Relaxed structures from a DFT study of interstitial Ni in GeSi3 (P-4m2)

They can include metastable forms and reference structures, such as a clean host or a free molecule. Learned potentials proposed many of the starting structures, and made any amorphous part.

A periodic cell (Ge12NiSi36, charge +2), relaxed in r2SCAN:
49
Lattice="-3.8855 -7.7711 -5.4926 3.8855 -7.7711 5.4926 -7.7711 3.8855 5.4926" pbc="T T T"
Si -2 -9.779 -2.792
Si -5.874 -5.822 -2.777
Si -2.007 -5.76 -2.784
Si -5.838 -7.771 -1.45
Si -1.95 -11.655 -1.366
Si -5.809 -3.889 -1.404
Si -1.945 -3.889 -1.356
Si -1.92 -7.774 -1.345
Ge -7.806 -3.889 -0.125
Ge -3.908 -7.772 -0.048
Ge 0.011 -7.776 0.031
Ge -3.892 -3.883 0.014
Si -0.055 -13.583 1.384
Si -3.899 -9.719 1.385
Si -0.01 -9.734 1.432
Si -7.763 -5.89 1.424
Si -3.884 -5.841 1.399
Si -0.002 -5.821 1.428
Si -0.051 -1.957 1.38
Si -7.777 -1.895 1.432
Si -3.91 -1.931 1.404
Ni -8.8 -3.886 2.049
Si -5.852 -9.697 2.689
Si -1.968 -9.712 2.729
Si 1.935 -9.731 2.745
Si -5.818 -5.847 2.734
Si -1.952 -5.831 2.734
Si -1.973 -1.956 2.722
Si -5.835 -1.939 2.741
Si -5.884 -11.656 4.024
Si -5.853 -7.79 4.068
Si -1.941 -7.777 4.072
Si 1.94 -7.768 4.084
Si -5.861 -3.895 4.075
Si -1.967 -3.889 4.08
Si -5.858 0.01 4.064
Ge -3.902 -7.785 5.421
Ge -3.902 0.008 5.411
Ge -7.769 -7.752 5.479
Ge -0.007 -7.772 5.468
Ge 3.879 -7.77 5.483
Ge -3.917 -3.889 5.456
Ge -0.029 -3.886 5.473
Ge -7.764 -0.021 5.486
Si -3.924 -5.851 6.873
Si -0.036 -5.829 6.879
Si -3.912 -1.927 6.868
Si -1.983 -5.843 8.189
Si -5.826 -1.924 8.229

A periodic cell (Ge12NiSi36, charge +2, atomic moments summing to 1.4 μB), relaxed in r2SCAN:
49
Lattice="-3.8855 -7.7711 -5.4926 3.8855 -7.7711 5.4926 -7.7711 3.8855 5.4926" pbc="T T T"
Ge -3.885 -7.77 -5.491
Si -1.934 -9.718 -2.732
Si -5.857 -5.83 -2.737
Si -1.947 -5.829 -2.74
Si -1.945 -11.669 -1.408
Si -5.825 -7.775 -1.399
Si -1.942 -7.773 -1.394
Si -5.821 -3.877 -1.41
Si -1.947 -3.879 -1.398
Ge -3.882 -11.652 -0.008
Ge -3.884 -7.779 -0.008
Ge 0.001 -7.765 0.001
Ge -7.763 -3.9 -0.008
Ge -3.888 -3.886 -0.003
Ge -0.004 -3.879 -0.004
Si -0.025 -13.586 1.437
Si -3.88 -9.713 1.412
Si 0.019 -9.702 1.417
Si -7.788 -5.838 1.408
Si -3.882 -5.83 1.401
Si -0.011 -5.819 1.408
Si -7.758 -1.961 1.438
Si -3.878 -1.946 1.408
Si 0.014 -1.937 1.427
Si -5.819 -9.72 2.745
Si -1.931 -9.722 2.73
Si -5.826 -5.798 2.716
Si -1.949 -5.83 2.745
Si -1.939 -1.943 2.745
Si 1.942 -9.705 2.768
Si -5.804 -1.944 2.759
Si -5.825 -11.688 4.062
Si -1.933 -7.788 4.069
Si -5.831 -7.739 4.057
Si 1.939 -7.744 4.081
Si -5.829 -3.883 4.107
Si -1.939 -3.884 4.09
Si -5.828 -0.003 4.106
Ni -5.829 -9.716 5.478
Ge -3.873 -7.785 5.489
Ge 0.001 -7.773 5.5
Ge -7.767 -7.748 5.491
Ge -3.876 -3.893 5.489
Ge -3.878 -0.004 5.488
Si -3.91 -5.834 6.91
Si -0.01 -5.822 6.888
Si -3.884 -1.942 6.907
Si -1.95 -5.863 8.218
Si -5.831 -1.937 8.219

A periodic cell (Ge12NiSi36, charge +4), relaxed in r2SCAN:
49
Lattice="-3.8855 -7.7711 -5.4926 3.8855 -7.7711 5.4926 -7.7711 3.8855 5.4926" pbc="T T T"
Ni -2.821 -7.764 -3.474
Si -5.867 -5.816 -2.729
Si -1.966 -11.692 -1.381
Si -5.824 -7.775 -1.412
Si -5.838 -3.864 -1.386
Si -1.978 -3.834 -1.354
Si -1.963 -7.772 -1.34
Ge -3.909 -7.788 -0.002
Ge -7.772 -3.879 0.014
Ge -3.917 -3.904 0.01
Si -3.883 -9.73 1.416
Si -0.006 -9.731 1.424
Si -7.724 -5.845 1.389
Si -3.877 -5.845 1.408
Si -0.009 -5.848 1.394
Si -0.057 -1.959 1.419
Si -7.723 -1.925 1.415
Si -3.896 -1.941 1.409
Si -0.043 -13.558 1.461
Si -5.827 -9.707 2.722
Si -1.947 -9.704 2.746
Si -9.654 -5.89 2.698
Si -5.803 -5.859 2.735
Si -1.943 -5.843 2.725
Si -1.983 -1.96 2.746
Si -9.642 -1.893 2.754
Si -5.81 -1.945 2.754
Si -5.793 -11.648 4.076
Si -5.804 -7.797 4.093
Si -1.941 -7.772 4.094
Si 1.875 -7.75 4.103
Si -5.803 -3.905 4.06
Si -1.948 -3.912 4.076
Si -5.797 0.022 4.084
Ge -7.728 -3.916 5.445
Ge -7.74 -0.031 5.446
Ge -7.756 -7.756 5.453
Ge -3.879 -7.753 5.491
Ge -0.028 -7.761 5.518
Ge -3.885 -3.898 5.475
Ge -0.026 -3.871 5.477
Ge -3.87 -0.03 5.473
Si -3.882 -5.829 6.91
Si -0.013 -5.808 6.902
Si -3.882 -1.965 6.891
Si -5.828 -5.81 8.229
Si -1.944 -5.817 8.229
Si -5.833 -1.938 8.197
Ge -3.882 -3.879 10.868

A periodic cell (Ge12NiSi36, charge +4, atomic moments summing to 2.6 μB), relaxed in r2SCAN:
49
Lattice="-3.8855 -7.7711 -5.4926 3.8855 -7.7711 5.4926 -7.7711 3.8855 5.4926" pbc="T T T"
Si -1.947 -9.727 -2.732
Si -5.868 -5.827 -2.714
Si -1.943 -11.674 -1.406
Si -5.816 -7.784 -1.403
Si -1.948 -7.783 -1.404
Si -5.824 -3.857 -1.405
Si -1.953 -3.875 -1.406
Ge -7.762 -7.769 -0.011
Ge -3.886 -7.773 -0.004
Ge -7.78 -3.904 -0.011
Ge -3.89 -3.897 -0.006
Ge -0.02 -0.009 0.012
Si -3.875 -9.709 1.415
Si 0.03 -9.698 1.42
Si -7.793 -5.838 1.42
Si -3.876 -5.835 1.409
Si -0.021 -5.829 1.404
Si 0.016 -1.958 1.417
Si -7.741 -1.943 1.442
Si -3.868 -1.946 1.403
Si -0.031 -13.587 1.45
Si -5.822 -9.721 2.747
Si -1.929 -9.719 2.724
Si -5.829 -5.788 2.719
Si 1.925 -5.822 2.722
Si -1.936 -1.947 2.738
Si 1.947 -9.699 2.765
Si -1.95 -5.827 2.753
Si -5.783 -1.955 2.758
Si -9.705 -1.948 2.751
Si -5.843 -11.693 4.058
Si -1.924 -7.785 4.066
Si -5.815 -7.729 4.061
Si 1.935 -7.736 4.079
Si -5.824 -3.885 4.115
Si -1.933 -3.88 4.09
Si -5.828 -0.004 4.1
Ni -5.842 -9.704 5.496
Ge -7.771 -7.757 5.489
Ge -3.86 -7.774 5.488
Ge -0.003 -7.776 5.499
Ge -7.775 -3.883 5.482
Ge -3.868 -3.881 5.491
Ge 0 -3.88 5.488
Ge -7.778 -0.01 5.475
Si -3.907 -5.821 6.905
Si 0.004 -5.818 6.888
Si -3.891 -1.937 6.912
Si -1.949 -5.87 8.206

A periodic cell (Ge12NiSi36), relaxed in r2SCAN:
49
Lattice="-3.8855 -7.7711 -5.4926 3.8855 -7.7711 5.4926 -7.7711 3.8855 5.4926" pbc="T T T"
Si -1.969 -5.858 -2.753
Si -1.956 -9.704 -2.746
Ni -3.866 -7.767 -2.737
Si -5.817 -5.836 -2.745
Si -1.954 -11.654 -1.417
Si -5.846 -7.764 -1.382
Si -1.916 -7.783 -1.374
Si -5.817 -3.89 -1.409
Si -1.961 -3.908 -1.425
Ge -3.876 -11.665 0.013
Ge -3.879 -7.771 0.025
Ge -7.762 -3.891 -0.005
Ge -3.883 -3.871 0.009
Si -0.016 -13.579 1.357
Si -3.882 -9.725 1.405
Si 0.003 -9.721 1.408
Si -7.776 -5.821 1.407
Si -3.882 -5.812 1.402
Si 0.001 -5.822 1.408
Si -7.784 -1.959 1.402
Si 0.003 -1.955 1.362
Si -3.875 -1.932 1.408
Si -5.824 -9.72 2.746
Si -5.825 -5.827 2.743
Si 1.941 -5.829 2.748
Si -5.831 -1.947 2.745
Si -1.919 -1.924 2.748
Si -1.94 -9.713 2.752
Si -1.942 -5.82 2.754
Si -5.817 -11.662 4.08
Si -5.82 -7.774 4.076
Si -1.946 -7.769 4.088
Si 1.925 -7.781 4.073
Si -5.816 -3.886 4.081
Si -1.921 -3.872 4.085
Si -5.831 -0.003 4.074
Ge -3.889 -7.782 5.5
Ge -0.004 -7.773 5.495
Ge -7.772 -7.749 5.467
Ge -7.738 -3.884 5.516
Ge -3.871 -3.886 5.486
Ge -7.783 -0.017 5.469
Ge -3.909 -0.001 5.515
Si -3.884 -5.832 6.884
Si 0.006 -5.839 6.897
Si -3.886 -1.954 6.897
Si -5.825 -5.841 8.233
Si -1.943 -5.83 8.233
Ge -3.891 -3.881 10.954

A periodic cell (Ge12NiSi36, atomic moments summing to 1 μB), relaxed in r2SCAN:
49
Lattice="-3.8855 -7.7711 -5.4926 3.8855 -7.7711 5.4926 -7.7711 3.8855 5.4926" pbc="T T T"
Si -1.971 -9.694 -2.752
Si -1.97 -5.85 -2.77
Ni -3.873 -7.765 -2.74
Si -5.802 -5.845 -2.749
Si -1.953 -11.644 -1.414
Si -5.829 -7.77 -1.371
Si -1.944 -7.769 -1.37
Si -5.815 -3.898 -1.401
Si -1.954 -3.907 -1.432
Ge -3.872 -11.658 0.012
Ge -7.779 -7.775 0.029
Ge -3.882 -7.767 0.05
Ge 0.009 -7.765 0.013
Ge -7.77 -3.893 -0.018
Ge -3.868 -3.881 0.005
Si -0.014 -13.591 1.362
Si -3.879 -9.722 1.425
Si -0.006 -9.72 1.402
Si -7.791 -5.813 1.419
Si -3.887 -5.81 1.43
Si -0.008 -5.82 1.41
Si -7.784 -1.96 1.406
Si -3.875 -1.941 1.422
Si -0.008 -1.945 1.372
Si -5.824 -9.713 2.738
Si -5.833 -5.819 2.741
Si 1.932 -5.822 2.745
Si -5.829 -1.947 2.742
Si -1.917 -1.932 2.748
Si -1.935 -9.715 2.755
Si -1.94 -5.821 2.76
Si -5.823 -11.662 4.059
Si -5.806 -7.769 4.062
Si -1.934 -7.774 4.092
Si 1.918 -7.782 4.064
Si -5.83 -3.884 4.092
Si -1.931 -3.873 4.094
Si -5.812 -0.003 4.077
Ge -7.756 -7.746 5.447
Ge -7.768 -0.02 5.449
Ge -3.88 -7.782 5.49
Ge 0.005 -7.779 5.499
Ge -3.882 -3.885 5.492
Si -3.884 -5.836 6.894
Si 0.018 -5.842 6.902
Si -3.895 -1.958 6.916
Si -5.83 -5.845 8.218
Si -1.932 -5.84 8.223
Ge -3.89 -3.885 10.925

A periodic cell (Ge12NiSi36, charge -2), relaxed in r2SCAN:
49
Lattice="-3.8855 -7.7711 -5.4926 3.8855 -7.7711 5.4926 -7.7711 3.8855 5.4926" pbc="T T T"
Ni -3.457 -7.784 -2.983
Si -1.958 -5.857 -2.761
Si -5.833 -5.798 -2.768
Si -1.946 -9.688 -2.748
Si -5.65 -7.77 -1.529
Si -1.936 -3.926 -1.452
Si -1.936 -11.629 -1.424
Si -5.845 -3.882 -1.402
Si -1.889 -7.775 -1.342
Ge -3.879 -11.643 -0.006
Ge -7.627 -7.777 -0.036
Ge -7.802 -3.891 -0.001
Ge -3.867 -3.9 -0.009
Ge -3.836 -7.769 0.052
Si -0.042 -13.584 1.364
Si -3.882 -9.709 1.426
Si -0.002 -9.724 1.395
Si -7.784 -5.839 1.386
Si -3.883 -5.823 1.429
Si 0.018 -5.815 1.394
Si -7.785 -1.954 1.402
Si -3.891 -1.965 1.397
Si -0.019 -1.972 1.351
Si -5.826 -9.712 2.734
Si -5.831 -5.819 2.729
Si -1.929 -1.973 2.715
Si -5.827 -1.939 2.736
Si -1.934 -9.706 2.76
Si -1.92 -5.825 2.75
Si -5.852 -11.662 4.044
Si -5.78 -7.761 4.036
Si 1.92 -7.774 4.044
Si -1.909 -7.768 4.076
Si -5.822 -3.882 4.074
Si -1.953 -3.887 4.071
Si -5.735 -0.008 4.071
Ge -7.717 -0.025 5.429
Ge -7.722 -7.754 5.452
Ge -3.857 -7.782 5.487
Ge 0.02 -7.778 5.511
Ge -7.719 -3.881 5.533
Ge -3.885 -3.888 5.505
Si -3.893 -5.836 6.894
Si -0.009 -5.823 6.879
Si -3.889 -1.94 6.889
Si -5.834 -5.855 8.229
Si -1.939 -5.844 8.228
Si -5.821 -1.927 8.238
Ge -3.903 -3.887 10.932

A periodic cell (Ge12NiSi36, charge -1, atomic moments summing to 0.3 μB), relaxed in r2SCAN:
49
Lattice="-3.8855 -7.7711 -5.4926 3.8855 -7.7711 5.4926 -7.7711 3.8855 5.4926" pbc="T T T"
Ni -3.452 -7.788 -2.97
Si -1.954 -5.859 -2.758
Si -5.833 -5.802 -2.77
Si -5.704 -7.767 -1.491
Si -1.941 -11.634 -1.423
Si -5.835 -3.881 -1.407
Si -1.941 -3.921 -1.442
Si -1.872 -7.775 -1.338
Ge -3.877 -11.648 -0.004
Ge -7.674 -7.775 -0.034
Ge -3.836 -7.77 0.035
Ge -7.784 -3.89 -0.004
Ge -3.872 -3.892 -0.01
Si -0.014 -1.98 1.349
Si -0.037 -13.576 1.364
Si -3.881 -9.715 1.414
Si 0.007 -9.728 1.401
Si -7.776 -5.837 1.384
Si -3.879 -5.82 1.412
Si 0.021 -5.815 1.4
Si -7.784 -1.953 1.398
Si -3.889 -1.954 1.39
Si -5.823 -9.717 2.736
Si -1.934 -9.708 2.75
Si -9.711 -5.806 2.742
Si -5.826 -5.824 2.729
Si -1.925 -5.823 2.743
Si -1.929 -1.96 2.714
Si -5.828 -1.946 2.73
Si -5.794 -7.767 4.05
Si -5.836 -11.663 4.06
Si -1.921 -7.767 4.074
Si 1.929 -7.773 4.055
Si -5.806 -3.886 4.069
Si -1.937 -3.883 4.073
Si -5.763 -0.01 4.063
Ge -7.732 -0.029 5.434
Ge -7.738 -7.753 5.453
Ge -3.866 -7.782 5.486
Ge 0.012 -7.773 5.497
Ge -7.7 -3.883 5.532
Ge -3.873 -3.889 5.495
Si -3.889 -5.837 6.887
Si -0.01 -5.825 6.881
Si -3.879 -1.94 6.882
Si -5.826 -5.849 8.232
Si -1.943 -5.837 8.227
Si -5.815 -1.928 8.236
Ge -3.895 -3.885 10.944

A periodic cell (Ge12NiSi36, charge +1, atomic moments summing to 0.6 μB), relaxed in r2SCAN:
49
Lattice="-3.8855 -7.7711 -5.4926 3.8855 -7.7711 5.4926 -7.7711 3.8855 5.4926" pbc="T T T"
Si -1.989 -9.766 -2.771
Si -5.866 -5.824 -2.771
Si -1.998 -5.779 -2.767
Si -1.945 -11.658 -1.384
Si -5.853 -7.772 -1.445
Si -1.947 -7.773 -1.35
Si -5.807 -3.887 -1.416
Si -1.94 -3.887 -1.384
Ge -7.793 -3.889 -0.11
Ge -3.927 -7.775 -0.028
Ge 0.001 -7.773 0.026
Ge -3.885 -3.886 0.006
Si -0.042 -13.587 1.383
Si -3.901 -9.721 1.383
Si -0.011 -9.726 1.418
Si -7.764 -5.879 1.401
Si -3.885 -5.837 1.392
Si -0.003 -5.823 1.419
Si -0.036 -1.953 1.384
Si -7.774 -1.9 1.406
Si -3.902 -1.937 1.392
Ni -8.787 -3.887 2.059
Si -5.853 -9.705 2.702
Si -1.964 -9.711 2.734
Si 1.932 -9.724 2.744
Si -5.824 -5.842 2.731
Si -1.952 -5.831 2.739
Si 1.94 -5.816 2.742
Si -1.967 -1.953 2.728
Si -5.834 -1.94 2.736
Si -5.876 -11.659 4.031
Si -5.856 -7.785 4.061
Si -1.95 -7.776 4.074
Si 1.936 -7.77 4.078
Si -5.862 -3.892 4.067
Si -1.966 -3.888 4.076
Si -5.86 0.007 4.058
Ge -3.913 -7.776 5.439
Ge -3.916 -0.002 5.434
Ge -7.774 -7.757 5.486
Ge -0.01 -7.773 5.474
Ge 3.876 -7.771 5.484
Ge -3.917 -3.889 5.466
Ge -0.022 -3.886 5.473
Ge -7.772 -0.015 5.49
Si -3.92 -5.843 6.869
Si -0.03 -5.829 6.872
Si -3.911 -1.935 6.868
Si -1.977 -5.838 8.195

A periodic cell (Ge12NiSi36, charge +3, atomic moments summing to 0.6 μB), relaxed in r2SCAN:
49
Lattice="-3.8855 -7.7711 -5.4926 3.8855 -7.7711 5.4926 -7.7711 3.8855 5.4926" pbc="T T T"
Ni -2.824 -7.767 -3.472
Si -5.863 -5.816 -2.737
Si -1.965 -11.68 -1.376
Si -5.816 -7.774 -1.412
Si -5.843 -3.872 -1.389
Si -1.975 -3.854 -1.36
Si -1.958 -7.768 -1.341
Ge -3.901 -7.776 0.007
Ge -7.78 -3.885 0.011
Ge -3.914 -3.899 0.008
Si -0.04 -13.565 1.446
Si -3.883 -9.723 1.418
Si -0.008 -9.729 1.42
Si -7.728 -5.85 1.395
Si -3.876 -5.836 1.42
Si -0.006 -5.831 1.402
Si -0.043 -1.971 1.423
Si -7.734 -1.93 1.408
Si -3.893 -1.945 1.41
Si -5.827 -9.71 2.725
Si -1.946 -9.71 2.744
Si -9.657 -5.884 2.711
Si -5.807 -5.848 2.742
Si -1.936 -5.833 2.735
Si -1.972 -1.955 2.747
Si -9.655 -1.89 2.744
Si -5.814 -1.943 2.746
Si -5.801 -11.658 4.068
Si -5.807 -7.791 4.091
Si -1.941 -7.77 4.089
Si 1.88 -7.761 4.09
Si -5.807 -3.896 4.072
Si -1.95 -3.901 4.089
Si -5.799 0.012 4.082
Ge -7.744 -0.015 5.445
Ge -7.755 -7.765 5.454
Ge -3.876 -7.761 5.483
Ge -0.024 -7.77 5.506
Ge -7.734 -3.902 5.458
Ge -3.886 -3.895 5.484
Ge -0.022 -3.874 5.484
Ge -3.866 -0.02 5.473
Si -3.888 -5.832 6.904
Si -0.012 -5.817 6.896
Si -3.882 -1.955 6.894
Si -5.83 -5.828 8.223
Si -1.945 -5.828 8.219
Si -5.829 -1.934 8.205
Ge -3.889 -3.889 10.869

A periodic cell (Ge12NiSi36, charge +2), relaxed in r2SCAN:
49
Lattice="-3.8855 -7.7711 -5.4926 3.8855 -7.7711 5.4926 -7.7711 3.8855 5.4926" pbc="T T T"
Si -5.826 -5.85 -2.786
Si -1.943 -9.714 -2.743
Si -1.93 -5.855 -2.721
Si -2 -11.662 -1.416
Si -5.829 -7.79 -1.409
Si -1.956 -7.804 -1.368
Si -5.813 -3.924 -1.398
Si -1.941 -3.907 -1.375
Ge -0.07 -11.585 -0.031
Ge -3.906 -7.797 0.005
Ge -0.009 -7.803 0.005
Ge -7.742 -3.928 0.006
Ge -3.885 -3.912 0.002
Ge -0.06 -0.117 -0.042
Si 0.031 -13.633 1.437
Si -3.893 -9.741 1.441
Si -7.791 -5.872 1.406
Si -3.891 -5.858 1.411
Si -0.008 -5.849 1.42
Si -7.782 -1.975 1.41
Si -3.903 -1.97 1.415
Si -0.01 -9.728 1.47
Si -0.009 -1.981 1.464
Si -5.869 -9.727 2.689
Si -5.848 -5.854 2.707
Si -1.952 -5.849 2.743
Si 1.938 -5.843 2.738
Si -5.846 -1.965 2.738
Si 1.946 -9.756 2.752
Si -1.959 -9.736 2.777
Si -1.968 -1.964 2.752
Si -5.8 -11.731 4.124
Si -1.955 -7.782 4.102
Si 1.89 -7.802 4.068
Si -5.813 -7.737 4.129
Si -5.859 -3.92 4.088
Si -1.969 -3.909 4.093
Si -5.843 -0.006 4.083
Ni -6.759 -9.736 4.805
Ge -3.874 -7.786 5.511
Ge -0.023 -7.803 5.489
Ge -3.916 -3.914 5.464
Ge -0.037 -3.901 5.489
Ge -7.765 -0.013 5.491
Ge -3.895 -0.007 5.454
Si -0.006 -5.852 6.881
Si -3.905 -5.832 6.899
Si -3.917 -1.961 6.865
Si -1.955 -5.839 8.194

A periodic cell (Ge12NiSi36, charge +2), relaxed in r2SCAN:
49
Lattice="-3.8855 -7.7711 -5.4926 3.8855 -7.7711 5.4926 -7.7711 3.8855 5.4926" pbc="T T T"
Si -1.953 -5.833 -2.751
Si -5.841 -5.816 -2.743
Si -5.846 -7.752 -1.386
Si -1.978 -7.78 -1.388
Si -5.834 -3.871 -1.402
Si -1.978 -3.874 -1.393
Si -1.952 -11.648 -1.317
Ge -3.9 -11.643 0.034
Ge -3.907 -7.765 0.004
Ge -7.772 -3.874 -0.012
Ge -3.906 -3.876 0.001
Si -0.015 -13.604 1.427
Si -3.893 -9.694 1.428
Si -0.008 -9.697 1.423
Si -0.046 -5.898 1.407
Si -7.769 -5.816 1.399
Si -3.901 -5.819 1.408
Si -7.79 -1.941 1.408
Si -3.91 -1.928 1.403
Si -0.054 -1.873 1.422
Ni 0.675 -3.9 2.316
Si -5.832 -9.707 2.742
Si -1.948 -9.698 2.748
Si -9.712 -5.801 2.705
Si -5.835 -5.824 2.732
Si -1.969 -5.84 2.747
Si -5.845 -1.938 2.728
Si -1.982 -1.909 2.747
Si -5.822 -11.653 4.087
Si -5.824 -7.763 4.084
Si -1.96 -7.769 4.112
Si 1.913 -7.748 4.101
Si -5.81 -3.877 4.076
Si -1.917 -3.875 4.074
Si -5.822 0.002 4.082
Ge -7.763 -3.915 5.426
Ge -7.77 0.003 5.43
Ge -7.742 -7.764 5.486
Ge -3.901 -7.768 5.495
Ge -0.016 -7.753 5.492
Ge -3.869 -3.885 5.467
Ge -3.898 0.01 5.49
Si -3.892 -5.818 6.894
Si -0.012 -5.83 6.919
Si -3.872 -1.944 6.885
Si -5.829 -5.806 8.226
Si -1.956 -5.818 8.229
Si -5.817 -1.959 8.192
Ge -3.887 -3.855 10.933

A periodic cell (Ge12NiSi36, charge +1, atomic moments summing to 0.6 μB), relaxed in r2SCAN:
49
Lattice="-3.8855 -7.7711 -5.4926 3.8855 -7.7711 5.4926 -7.7711 3.8855 5.4926" pbc="T T T"
Si -5.859 -5.811 -2.765
Si -1.959 -9.687 -2.734
Si -1.959 -5.816 -2.717
Si -2.006 -11.634 -1.411
Si -5.848 -7.753 -1.407
Si -1.969 -7.763 -1.376
Si -5.837 -3.883 -1.395
Si -1.955 -3.877 -1.378
Ge -0.076 -11.569 -0.014
Ge -3.918 -7.761 0.01
Ge -0.025 -7.768 0.018
Ge -7.77 -3.889 0.014
Ge -3.902 -3.877 0.009
Ge -0.011 -3.872 0.011
Ge -0.075 -0.064 0
Si -0.011 -13.587 1.436
Si -3.9 -9.702 1.427
Si -7.806 -5.835 1.404
Si -3.912 -5.821 1.411
Si -0.025 -5.818 1.421
Si -7.805 -1.937 1.409
Si -3.916 -1.937 1.412
Si -0.02 -9.69 1.464
Si -0.017 -1.95 1.45
Si -5.868 -9.704 2.695
Si -5.868 -5.815 2.724
Si 1.925 -5.814 2.75
Si -5.861 -1.932 2.745
Si -1.971 -9.701 2.778
Si 1.928 -9.715 2.768
Si -1.971 -5.814 2.751
Si -1.977 -1.926 2.754
Si -5.819 -11.69 4.11
Si 1.887 -7.762 4.084
Si -5.818 -7.717 4.103
Si -1.967 -7.749 4.1
Si -5.875 -3.883 4.087
Si -1.982 -3.871 4.09
Si -5.859 0.019 4.084
Ni -6.752 -9.701 4.82
Ge -3.891 -7.755 5.515
Ge -0.036 -7.766 5.502
Ge -3.931 -3.879 5.473
Ge -0.049 -3.866 5.497
Ge -3.914 0.019 5.47
Si -3.926 -5.801 6.899
Si -0.036 -5.813 6.891
Si -3.927 -1.932 6.869
Si -1.985 -5.812 8.217

A periodic cell (Ge12NiSi36, charge +1, atomic moments summing to 0.6 μB), relaxed in r2SCAN:
49
Lattice="-3.8855 -7.7711 -5.4926 3.8855 -7.7711 5.4926 -7.7711 3.8855 5.4926" pbc="T T T"
Si -1.971 -9.72 -2.76
Si -5.856 -5.841 -2.762
Si -1.965 -5.831 -2.761
Si -1.978 -11.658 -1.412
Si -5.835 -7.788 -1.429
Si -1.965 -7.777 -1.425
Si -5.831 -3.896 -1.43
Si -1.969 -3.894 -1.414
Ge -0.036 -11.672 -0.013
Ge -3.902 -7.786 -0.021
Ge -0.034 -7.784 -0.015
Ge -7.74 -3.901 0.001
Ge -3.905 -3.901 -0.012
Ge -0.031 -3.891 -0.014
Ge -0.015 -0.005 0.016
Si -0.028 -13.599 1.409
Si -3.912 -9.727 1.384
Si -0.032 -9.728 1.386
Si -7.799 -5.861 1.403
Si -3.924 -5.848 1.387
Si -0.045 -5.838 1.382
Si -3.907 -1.952 1.382
Si -0.028 -1.962 1.4
Si -7.792 -1.946 1.402
Si -5.854 -9.735 2.706
Si -1.97 -9.732 2.715
Si 1.913 -9.735 2.717
Si -5.857 -5.857 2.732
Si -1.98 -5.842 2.715
Si 1.888 -5.814 2.724
Si -1.969 -1.957 2.725
Si -5.845 -1.944 2.725
Si -1.935 -7.787 4.048
Si 1.969 -7.776 4.042
Si -5.881 -7.811 4.069
Si -5.875 -3.899 4.071
Si -1.954 -3.902 4.059
Si -5.875 0.001 4.072
Si -5.822 -11.667 4.156
Ge -3.896 -7.829 5.41
Ge -3.906 -3.902 5.425
Ge -3.903 0.005 5.431
Ge 0.009 -7.79 5.451
Ge -0.029 -3.901 5.48
Si -3.936 -5.912 6.847
Si -0.015 -5.854 6.869
Si -3.961 -1.911 6.873
Ni -3.297 -3.919 7.848
Si -1.954 -5.845 8.201

A periodic cell (Ge12NiSi36), relaxed in r2SCAN:
49
Lattice="-3.8855 -7.7711 -5.4926 3.8855 -7.7711 5.4926 -7.7711 3.8855 5.4926" pbc="T T T"
Si -1.958 -9.735 -2.738
Si -5.851 -5.862 -2.742
Si -1.945 -5.859 -2.725
Si -1.973 -11.684 -1.413
Si -5.855 -7.802 -1.409
Si -1.912 -7.801 -1.392
Si -5.849 -3.923 -1.406
Si -1.947 -3.916 -1.391
Ge -3.889 -7.812 -0.05
Ge -0.074 -11.692 0.047
Ge -7.771 -3.911 0.026
Ge -3.91 -3.903 -0.011
Ge -0.007 -3.915 0.022
Ge 0.003 -0.028 0.007
Si -0.011 -13.644 1.425
Si -3.869 -9.786 1.392
Si 0.006 -9.741 1.426
Si -7.783 -5.855 1.416
Si 0.001 -5.861 1.413
Si -3.864 -5.825 1.388
Si -7.768 -1.979 1.433
Si -3.909 -1.976 1.407
Si -0.014 -1.968 1.409
Ni -4.594 -7.798 2.326
Si -1.965 -1.967 2.742
Si -1.939 -9.751 2.759
Si -5.856 -9.743 2.765
Si 1.947 -9.739 2.771
Si -5.853 -5.852 2.769
Si 1.935 -5.863 2.759
Si -1.941 -5.848 2.752
Si -5.831 -1.975 2.78
Si -5.812 -11.67 4.105
Si -1.989 -7.797 4.083
Si 1.933 -7.798 4.105
Si -5.805 -3.926 4.105
Si -1.969 -3.905 4.083
Si -5.83 -0.026 4.11
Si -5.878 -7.795 4.196
Ge -3.898 -7.797 5.549
Ge -0.028 -7.805 5.494
Ge -7.749 -3.92 5.512
Ge -3.883 -3.916 5.523
Ge -0.036 -3.933 5.481
Ge -3.888 -0.028 5.522
Si -0.017 -5.864 6.897
Si -3.875 -5.847 6.933
Si -3.898 -1.975 6.908
Si -1.937 -5.847 8.274

A periodic cell (Ge12NiSi36), relaxed in r2SCAN:
49
Lattice="-3.8855 -7.7711 -5.4926 3.8855 -7.7711 5.4926 -7.7711 3.8855 5.4926" pbc="T T T"
Si -5.833 -5.822 -2.741
Si -1.925 -11.632 -1.396
Si -5.834 -7.768 -1.414
Si -1.94 -7.771 -1.424
Si -5.832 -3.888 -1.41
Si -1.932 -3.889 -1.409
Ge 0.011 -11.604 0.017
Ge -7.766 -7.776 0.007
Ge -3.883 -7.809 -0.02
Ge -7.767 -3.884 0.004
Ge -3.883 -3.922 -0.015
Ge -11.624 -3.838 0.041
Si 0.015 -5.791 1.328
Si 0.002 -13.548 1.417
Si -3.895 -9.746 1.382
Si 0.008 -9.662 1.424
Si -3.884 -5.871 1.372
Si -7.764 -5.831 1.397
Si -3.889 -1.995 1.392
Si -7.765 -1.944 1.401
Si 0.005 -1.908 1.419
Si -5.827 -9.711 2.746
Si -1.961 -9.726 2.734
Si -9.703 -5.821 2.747
Si -5.815 -5.835 2.734
Si -1.96 -5.802 2.725
Si -9.705 -1.938 2.749
Si -5.823 -1.944 2.744
Si -1.951 -1.933 2.744
Ni 0.016 -6.913 3.307
Si -5.823 -11.647 4.09
Si -5.827 -7.767 4.084
Si -1.996 -7.792 4.073
Si 2 -7.79 4.112
Si -5.815 -3.893 4.068
Si -1.957 -3.881 4.068
Si -5.814 0.005 4.08
Ge -3.894 -7.759 5.514
Ge -0.007 -7.801 5.545
Ge -7.76 -3.867 5.466
Ge -3.885 -3.887 5.49
Ge -0.007 -3.912 5.472
Ge -7.758 0.064 5.486
Si -3.878 -5.819 6.901
Si -0.004 -5.833 6.9
Si -3.886 -1.956 6.889
Si -1.939 -5.817 8.248
Si -5.794 -1.907 8.248
Si -5.811 -5.827 8.254
